Relaxed structures: P-4m2 Si3Ge(110) [diamond structure (100)] on I4mm Pb2ZrTiO6(100) [perovskite (110)]

3 cells of Si3Ge(110) on 2 of Pb2ZrTiO6(100), with [001] along [010]; the film is strained by +3.4% and +1.0% in the plane and −1.9% along its normal. The learned potential PET-MAD placed the film on the substrate, for up to three pairs of terminations. DFT then relaxed up to 6 Å on each side of the interface, with the rest of the substrate held and the rest of the film rigid, and the same atoms of each slab alone.

The interface (Ge27H12O84Pb28Si81Ti14Zr14), relaxed in r2SCAN+rVV10:
260
Lattice="5.683 0 0 0 16.5741 0 0 0 60.48" pbc="T T F"
O 4.354 2.398 7.507
O 1.814 6.647 7.547
O 4.354 10.685 7.507
O 1.814 14.934 7.547
Pb 3.121 4.222 8.23
Pb 3.121 12.509 8.23
Pb 2.779 0.2 8.506
Pb 2.779 8.487 8.506
O 5.481 4.531 8.639
O 5.481 12.818 8.639
O 0.293 0.46 8.738
Zr 0.247 6.495 8.682
O 0.293 8.747 8.738
Zr 0.247 14.782 8.682
Ti 5.592 2.329 8.774
Ti 5.592 10.616 8.774
O 1.728 2.713 9.623
O 1.728 11 9.623
O 4.044 6.805 9.885
O 4.044 15.092 9.885
O 4.578 2.457 10.266
O 1.276 6.538 10.321
O 4.578 10.744 10.266
O 1.276 14.825 10.321
O 2.655 0.429 11.342
O 2.655 8.716 11.342
Zr 2.811 2.402 11.374
O 3.03 4.661 11.447
Ti 2.923 6.496 11.371
Zr 2.811 10.689 11.374
O 3.03 12.948 11.447
Ti 2.923 14.783 11.371
Pb 0.16 0.108 11.519
Pb 0.16 8.395 11.519
Pb 5.585 4.305 11.571
Pb 5.585 12.592 11.571
O 1.462 6.78 12.823
O 4.221 6.78 12.823
O 1.462 15.067 12.823
O 4.221 15.067 12.823
O 1.379 2.637 12.906
O 4.304 2.637 12.906
O 1.379 10.924 12.906
O 4.304 10.924 12.906
Pb 2.841 0.069 14.285
O 0 0.53 14.285
Ti 0 2.364 14.285
Pb 2.841 4.212 14.285
O 0 4.537 14.285
Zr 0 6.49 14.285
Pb 2.841 8.356 14.285
O 0 8.818 14.285
Ti 0 10.651 14.285
Pb 2.841 12.499 14.285
O 0 12.823 14.285
Zr 0 14.777 14.285
O 1.379 2.637 15.664
O 4.304 2.637 15.664
O 1.462 6.78 15.747
O 4.221 6.78 15.747
O 1.379 10.924 15.664
O 4.304 10.924 15.664
O 1.462 15.067 15.747
O 4.221 15.067 15.747
Pb 0 0.069 17.126
O 2.841 0.393 17.126
Zr 2.841 2.346 17.126
Pb 0 4.212 17.126
O 2.841 4.674 17.126
Ti 2.841 6.507 17.126
Pb 0 8.356 17.126
O 2.841 8.68 17.126
Zr 2.841 10.633 17.126
Pb 0 12.499 17.126
O 2.841 12.961 17.126
Ti 2.841 14.794 17.126
O 1.462 6.78 18.506
O 4.221 6.78 18.506
O 1.462 15.067 18.506
O 4.221 15.067 18.506
O 1.379 2.637 18.589
O 4.304 2.637 18.589
O 1.379 10.924 18.589
O 4.304 10.924 18.589
Pb 2.841 0.069 19.968
O 0 0.53 19.968
Ti 0 2.364 19.968
Pb 2.841 4.212 19.968
O 0 4.537 19.968
Zr 0 6.49 19.968
Pb 2.841 8.356 19.968
O 0 8.818 19.968
Ti 0 10.651 19.968
Pb 2.841 12.499 19.968
O 0 12.823 19.968
Zr 0 14.777 19.968
O 1.379 2.637 21.347
O 4.304 2.637 21.347
O 4.139 6.778 21.341
O 1.379 10.924 21.347
O 4.304 10.924 21.347
O 1.394 6.699 21.498
O 1.395 15.001 21.471
O 4.167 14.973 21.454
Pb 0.174 4.322 22.54
O 2.732 0.367 22.701
O 2.771 4.611 22.743
Pb 5.433 8.544 22.687
Pb 0.139 0.104 22.847
Ti 2.797 6.435 22.818
O 2.891 8.712 22.837
Zr 2.867 10.781 22.806
Pb 0.199 12.885 22.774
Zr 2.936 2.335 22.882
O 2.699 12.97 22.864
Ti 2.848 14.853 22.893
O 4.386 6.72 23.977
O 1.263 2.345 24.098
O 1.241 15.12 24.214
O 1.696 6.703 24.336
O 4.305 10.503 24.288
O 4.125 15.148 24.274
O 4.259 2.263 24.446
O 1.541 10.645 24.404
O 5.613 12.656 25.188
Pb 2.644 8.661 25.337
Ti 0.084 2.779 25.379
O 0.172 4.535 25.385
Ti 0.036 10.738 25.412
Zr 5.624 6.606 25.453
O 0.215 8.636 25.612
Pb 2.73 0.017 25.746
Zr 5.387 14.517 25.854
O 5.259 16.509 26.689
O 0.962 2.101 26.914
O 4.453 6.231 27.107
Pb 2.971 3.97 27.212
O 0.213 10.919 27.233
Pb 2.457 13.97 27.351
O 5.01 13.832 27.765
Si 0.217 0.934 27.87
Si 1.15 11.704 28.315
Si 4.964 6.559 28.637
Si 4.512 2.391 29.149
Ge 1.852 16.164 29.118
Ge 1.464 5.409 29.165
Si 5.251 13.194 29.293
Si 4.401 8.609 29.47
Ge 2.509 10.227 29.537
Si 3.279 0.961 30.541
Si 0.316 3.729 30.514
Si 3.303 6.508 30.519
Si 3.569 12.085 30.627
Si 0.516 14.866 30.632
Si 0.534 9.365 30.761
Ge 1.838 2.379 31.885
Si 4.664 5.104 31.935
Ge 1.997 13.463 31.933
Si 4.719 16.206 31.935
Ge 1.884 7.838 32.028
Si 4.87 10.762 32.091
Si 0.442 1 33.288
Si 3.299 3.735 33.295
Si 0.399 6.455 33.322
Si 3.376 9.31 33.31
Si 3.381 14.836 33.321
Si 0.558 12.126 33.362
Si 4.749 2.382 34.651
Ge 1.907 5.146 34.678
Si 4.749 7.907 34.651
Ge 1.907 10.671 34.678
Si 4.749 13.432 34.651
Ge 1.907 16.195 34.678
Si 3.361 1.019 36.007
Si 0.454 3.747 36.006
Si 3.361 6.544 36.007
Si 0.454 9.271 36.006
Si 3.361 12.068 36.007
Si 0.454 14.796 36.006
Si 4.749 5.144 37.335
Si 4.749 10.669 37.335
Si 4.749 16.194 37.335
Ge 1.907 2.384 37.362
Ge 1.907 7.908 37.362
Ge 1.907 13.433 37.362
Si 0.454 0.984 38.69
Si 3.361 3.781 38.691
Si 0.454 6.509 38.69
Si 3.361 9.306 38.691
Si 0.454 12.034 38.69
Si 3.361 14.831 38.691
Si 4.749 2.382 40.018
Ge 1.907 5.146 40.045
Si 4.749 7.907 40.018
Ge 1.907 10.671 40.045
Si 4.749 13.432 40.018
Ge 1.907 16.195 40.045
Si 3.361 1.019 41.374
Si 0.454 3.747 41.373
Si 3.361 6.544 41.374
Si 0.454 9.271 41.373
Si 3.361 12.068 41.374
Si 0.454 14.796 41.373
Ge 1.907 2.384 42.729
Si 4.749 5.144 42.702
Ge 1.907 7.908 42.729
Si 4.749 10.669 42.702
Ge 1.907 13.433 42.729
Si 4.749 16.194 42.702
Si 0.454 0.984 44.057
Si 3.361 3.781 44.058
Si 0.454 6.509 44.057
Si 3.361 9.306 44.058
Si 0.454 12.034 44.057
Si 3.361 14.831 44.058
Si 4.749 2.382 45.385
Ge 1.907 5.146 45.412
Si 4.749 7.907 45.385
Ge 1.907 10.671 45.412
Si 4.749 13.432 45.385
Ge 1.907 16.195 45.412
Si 3.364 1.012 46.748
Si 0.453 3.751 46.737
Si 3.364 6.537 46.748
Si 0.453 9.275 46.737
Si 3.364 12.062 46.748
Si 0.453 14.8 46.737
Ge 1.9 2.386 48.094
Si 4.758 5.137 48.075
Ge 1.9 7.911 48.094
Si 4.758 10.662 48.075
Ge 1.9 13.435 48.094
Si 4.758 16.187 48.075
Si 0.464 0.977 49.44
Si 3.354 3.78 49.423
Si 0.464 6.502 49.44
Si 3.354 9.305 49.423
Si 0.464 12.026 49.44
Si 3.354 14.83 49.423
Si 4.695 2.334 50.721
Si 4.695 7.859 50.721
Si 4.695 13.384 50.721
Ge 1.983 5.206 50.774
Ge 1.983 10.731 50.774
Ge 1.983 16.255 50.774
H 5.511 3.168 51.641
H 5.511 8.693 51.641
H 5.511 14.217 51.641
H 1.203 4.337 51.758
H 1.203 9.862 51.758
H 1.203 15.387 51.758
Si 3.354 1.047 52.111
Si 3.354 6.572 52.111
Si 3.354 12.097 52.111
H 4.193 0.174 52.977
H 2.52 1.919 52.983
H 4.193 5.698 52.977
H 2.52 7.444 52.983
H 4.193 11.223 52.977
H 2.52 12.968 52.983

The strained slab of P-4m2 Si3Ge(110) [diamond structure (100)] alone (Ge27H12Si81), relaxed in r2SCAN+rVV10:
120
Lattice="5.683 0 0 0 16.5741 0 0 0 38.4" pbc="T T F"
Si 5.359 5.759 6.809
Ge 2.269 14.679 7.103
Si 0.727 12.842 7.572
Ge 1.814 10.736 7.898
Ge 1.595 5.402 8.098
Si 5.363 1.721 8.204
Si 5.083 7.534 8.198
Si 4.306 13.605 8.16
Si 1.433 0.057 8.385
Si 3.425 0.93 9.403
Si 0.493 3.634 9.393
Si 3.34 6.476 9.426
Si 0.502 9.278 9.387
Si 3.252 11.94 9.459
Si 0.395 14.732 9.475
Ge 2.007 2.367 10.807
Si 4.72 5.016 10.758
Ge 1.924 7.896 10.801
Si 4.718 10.576 10.77
Ge 1.872 13.344 10.859
Si 4.662 16.091 10.874
Si 0.472 0.941 12.118
Si 0.444 6.449 12.103
Si 3.37 3.727 12.208
Si 3.352 9.241 12.183
Si 0.412 11.956 12.154
Si 3.301 14.723 12.213
Si 4.729 2.311 13.502
Ge 1.887 5.074 13.529
Si 4.729 7.835 13.502
Ge 1.887 10.599 13.529
Si 4.729 13.36 13.502
Ge 1.887 16.124 13.529
Si 3.341 0.948 14.858
Si 0.434 3.675 14.857
Si 3.341 6.472 14.858
Si 0.434 9.2 14.857
Si 3.341 11.997 14.858
Si 0.434 14.724 14.857
Ge 1.887 2.312 16.212
Si 4.729 5.073 16.186
Ge 1.887 7.837 16.212
Si 4.729 10.598 16.186
Ge 1.887 13.361 16.212
Si 4.729 16.122 16.186
Si 0.434 0.913 17.54
Si 3.341 3.71 17.541
Si 0.434 6.437 17.54
Si 3.341 9.235 17.541
Si 0.434 11.962 17.54
Si 3.341 14.759 17.541
Si 4.729 2.311 18.869
Ge 1.887 5.074 18.896
Si 4.729 7.835 18.869
Ge 1.887 10.599 18.896
Si 4.729 13.36 18.869
Ge 1.887 16.124 18.896
Si 3.341 0.948 20.225
Si 0.434 3.675 20.224
Si 3.341 6.472 20.225
Si 0.434 9.2 20.224
Si 3.341 11.997 20.225
Si 0.434 14.724 20.224
Ge 1.887 2.312 21.579
Si 4.729 5.073 21.552
Ge 1.887 7.837 21.579
Si 4.729 10.598 21.552
Ge 1.887 13.361 21.579
Si 4.729 16.122 21.552
Si 0.434 0.913 22.907
Si 3.341 3.71 22.908
Si 0.434 6.437 22.907
Si 3.341 9.235 22.908
Si 0.434 11.962 22.907
Si 3.341 14.759 22.908
Si 4.729 2.311 24.236
Si 4.729 7.835 24.236
Si 4.729 13.36 24.236
Ge 1.887 5.074 24.263
Ge 1.887 10.599 24.263
Ge 1.887 16.124 24.263
Si 3.344 0.941 25.598
Si 0.433 3.679 25.587
Si 3.344 6.465 25.598
Si 0.433 9.204 25.587
Si 3.344 11.99 25.598
Si 0.433 14.729 25.587
Ge 1.88 2.314 26.945
Si 4.738 5.066 26.925
Ge 1.88 7.839 26.945
Si 4.738 10.591 26.925
Ge 1.88 13.364 26.945
Si 4.738 16.115 26.925
Si 0.443 0.905 28.291
Si 3.334 3.709 28.274
Si 0.443 6.43 28.291
Si 3.334 9.233 28.274
Si 0.443 11.955 28.291
Si 3.334 14.758 28.274
Si 4.675 2.263 29.572
Ge 1.963 5.135 29.625
Si 4.675 7.787 29.572
Ge 1.963 10.659 29.625
Si 4.675 13.312 29.572
Ge 1.963 16.184 29.625
H 5.491 3.097 30.492
H 5.491 8.621 30.492
H 5.491 14.146 30.492
H 1.183 4.266 30.609
H 1.183 9.79 30.609
H 1.183 15.315 30.609
Si 3.334 0.976 30.961
Si 3.334 6.501 30.961
Si 3.334 12.025 30.961
H 4.173 0.102 31.828
H 2.5 1.848 31.834
H 4.173 5.627 31.828
H 2.5 7.372 31.834
H 4.173 11.152 31.828
H 2.5 12.897 31.834
